Relaxed structures from a DFT study of a neutral Sn atom on Si's site in clean Si(001)-2×1

They can include metastable forms and reference structures, such as a clean host or a free molecule. Learned potentials proposed many of the starting structures, and made any amorphous part.

A slab (H32Si223Sn), relaxed in r2SCAN+rVV10 with the first 64 atoms held:
256
Lattice="15.3748 0 0 0 15.3748 0 0 0 32.5" pbc="T T F"
H 1.133 1.922 6
H 2.711 1.922 6
H 4.977 1.922 6
H 6.554 1.922 6
H 8.82 1.922 6
H 10.398 1.922 6
H 12.664 1.922 6
H 14.242 1.922 6
H 1.133 5.766 6
H 2.711 5.766 6
H 4.977 5.766 6
H 6.554 5.766 6
H 8.82 5.766 6
H 10.398 5.766 6
H 12.664 5.766 6
H 14.242 5.766 6
H 1.133 9.609 6
H 2.711 9.609 6
H 4.977 9.609 6
H 6.554 9.609 6
H 8.82 9.609 6
H 10.398 9.609 6
H 12.664 9.609 6
H 14.242 9.609 6
H 1.133 13.453 6
H 2.711 13.453 6
H 4.977 13.453 6
H 6.554 13.453 6
H 8.82 13.453 6
H 10.398 13.453 6
H 12.664 13.453 6
H 14.242 13.453 6
Si 0 1.922 6.968
Si 3.844 1.922 6.968
Si 7.687 1.922 6.968
Si 11.531 1.922 6.968
Si 0 5.766 6.968
Si 3.844 5.766 6.968
Si 7.687 5.766 6.968
Si 11.531 5.766 6.968
Si 0 9.609 6.968
Si 3.844 9.609 6.968
Si 7.687 9.609 6.968
Si 11.531 9.609 6.968
Si 0 13.453 6.968
Si 3.844 13.453 6.968
Si 7.687 13.453 6.968
Si 11.531 13.453 6.968
Si 0 0 8.327
Si 3.844 0 8.327
Si 7.687 0 8.327
Si 11.531 0 8.327
Si 0 3.844 8.327
Si 3.844 3.844 8.327
Si 7.687 3.844 8.327
Si 11.531 3.844 8.327
Si 0 7.687 8.327
Si 3.844 7.687 8.327
Si 7.687 7.687 8.327
Si 11.531 7.687 8.327
Si 0 11.531 8.327
Si 3.844 11.531 8.327
Si 7.687 11.531 8.327
Si 11.531 11.531 8.327
Si 1.922 0 9.683
Si 5.765 0 9.691
Si 9.61 0 9.683
Si 13.453 0 9.691
Si 1.922 3.844 9.684
Si 5.757 3.83 9.678
Si 9.618 3.83 9.671
Si 13.453 3.844 9.692
Si 1.922 7.687 9.685
Si 5.767 7.687 9.691
Si 9.607 7.687 9.683
Si 13.452 7.687 9.692
Si 1.922 11.531 9.684
Si 5.757 11.544 9.678
Si 9.618 11.545 9.671
Si 13.453 11.53 9.692
Si 1.921 1.922 11.041
Si 9.61 1.919 11.043
Si 5.746 5.745 11.03
Si 9.629 5.745 11.016
Si 1.921 5.765 11.043
Si 1.921 9.609 11.043
Si 5.746 9.629 11.03
Si 9.629 9.63 11.016
Si 1.921 13.453 11.041
Si 9.61 13.456 11.044
Si 5.765 1.918 11.057
Si 13.454 1.922 11.055
Si 13.452 5.766 11.058
Si 13.452 9.609 11.058
Si 5.765 13.456 11.057
Si 13.454 13.453 11.055
Si 7.695 5.631 12.317
Si 7.695 9.744 12.317
Si 0.008 1.922 12.41
Si 3.834 1.92 12.41
Si 7.696 1.901 12.413
Si 11.524 1.921 12.41
Si 0.008 5.765 12.412
Si 3.834 5.764 12.414
Si 11.523 5.764 12.415
Si 0.008 9.609 12.412
Si 3.834 9.612 12.414
Si 11.522 9.611 12.415
Si 0.008 13.452 12.41
Si 3.834 13.455 12.41
Si 7.695 13.473 12.413
Si 11.524 13.455 12.41
Si 0.017 0 13.771
Si 3.834 0 13.773
Si 7.705 0 13.778
Si 11.524 0 13.773
Si 0.009 3.843 13.773
Si 3.823 3.841 13.772
Si 7.696 3.806 13.774
Si 11.518 3.841 13.772
Si 0.017 7.687 13.774
Si 3.795 7.688 13.776
Sn 7.71 7.687 13.785
Si 11.56 7.688 13.779
Si 0.009 11.531 13.773
Si 3.824 11.534 13.772
Si 11.517 11.534 13.772
Si 7.696 11.568 13.774
Si 5.769 0 15.109
Si 13.459 0 15.107
Si 5.756 3.844 15.106
Si 13.449 3.843 15.109
Si 13.479 7.687 15.112
Si 5.756 11.53 15.106
Si 13.449 11.532 15.109
Si 1.925 0 15.161
Si 9.617 0 15.163
Si 1.916 3.843 15.163
Si 9.61 3.845 15.161
Si 1.906 7.687 15.167
Si 5.63 7.687 15.212
Si 1.916 11.532 15.163
Si 9.609 11.53 15.161
Si 9.758 7.687 15.274
Si 1.92 1.921 16.535
Si 5.763 1.923 16.459
Si 9.613 1.923 16.535
Si 13.454 1.921 16.458
Si 5.74 5.743 16.493
Si 1.92 5.762 16.539
Si 13.455 5.763 16.462
Si 1.92 9.612 16.539
Si 5.74 9.632 16.493
Si 13.455 9.612 16.462
Si 1.921 13.454 16.534
Si 5.764 13.452 16.459
Si 9.612 13.452 16.535
Si 13.454 13.454 16.458
Si 9.636 5.742 16.572
Si 9.636 9.633 16.573
Si 3.881 1.921 17.859
Si 7.648 1.923 17.855
Si 11.574 1.92 17.86
Si 15.335 1.922 17.859
Si 3.866 5.747 17.886
Si 11.591 5.747 17.886
Si 7.648 5.767 17.86
Si 15.335 5.762 17.862
Si 3.866 9.626 17.886
Si 7.648 9.609 17.861
Si 11.591 9.627 17.886
Si 15.335 9.614 17.861
Si 3.881 13.453 17.859
Si 7.648 13.452 17.855
Si 11.574 13.454 17.86
Si 15.335 13.454 17.858
Si 3.875 0 19.22
Si 7.604 0.001 19.214
Si 11.566 0 19.222
Si 15.289 0 19.217
Si 3.916 3.829 19.237
Si 7.654 3.842 19.219
Si 11.63 3.829 19.237
Si 15.341 3.841 19.225
Si 3.873 7.687 19.226
Si 7.603 7.687 19.219
Si 11.57 7.687 19.224
Si 15.29 7.688 19.217
Si 3.917 11.545 19.237
Si 7.655 11.533 19.22
Si 11.629 11.545 19.237
Si 15.341 11.535 19.224
Si 1.887 0 20.457
Si 9.576 0 20.455
Si 1.945 3.835 20.472
Si 9.643 3.841 20.456
Si 1.886 7.688 20.461
Si 9.579 7.687 20.454
Si 1.945 11.54 20.47
Si 9.643 11.533 20.458
Si 5.736 0 20.693
Si 13.425 0 20.699
Si 5.796 3.841 20.698
Si 13.493 3.835 20.712
Si 5.734 7.687 20.696
Si 13.427 7.687 20.7
Si 5.796 11.534 20.698
Si 13.493 11.54 20.711
Si 1.916 1.914 21.802
Si 9.608 1.921 21.791
Si 1.919 5.765 21.795
Si 9.61 5.765 21.786
Si 1.918 9.611 21.793
Si 9.611 9.608 21.788
Si 1.915 13.461 21.801
Si 9.608 13.454 21.792
Si 5.767 1.919 22.101
Si 13.46 1.915 22.112
Si 5.767 5.764 22.099
Si 13.455 5.766 22.104
Si 5.766 9.61 22.099
Si 13.456 9.61 22.104
Si 5.766 13.457 22.1
Si 13.461 13.458 22.112
Si 7.8 1.814 23.341
Si 3.732 2.024 23.341
Si 11.42 2.029 23.337
Si 3.734 5.66 23.338
Si 11.418 5.659 23.336
Si 0.112 5.871 23.346
Si 7.802 5.872 23.334
Si 0.114 9.504 23.346
Si 7.8 9.5 23.334
Si 3.733 9.718 23.335
Si 11.419 9.715 23.338
Si 3.732 13.35 23.34
Si 11.42 13.349 23.339
Si 7.799 13.561 23.34
Si 0.114 1.803 23.355
Si 0.115 13.569 23.356
Si 2.847 0 24.09
Si 10.537 0.002 24.074
Si 0.992 3.84 24.078
Si 8.684 3.843 24.075
Si 2.853 7.689 24.073
Si 10.533 7.688 24.076
Si 0.997 11.534 24.082
Si 8.68 11.53 24.071
Si 0.628 -0.001 24.827
Si 8.318 0 24.798
Si 3.214 3.843 24.791
Si 10.905 3.845 24.795
Si 0.635 7.687 24.799
Si 8.311 7.687 24.795
Si 3.22 11.532 24.795
Si 10.9 11.532 24.791
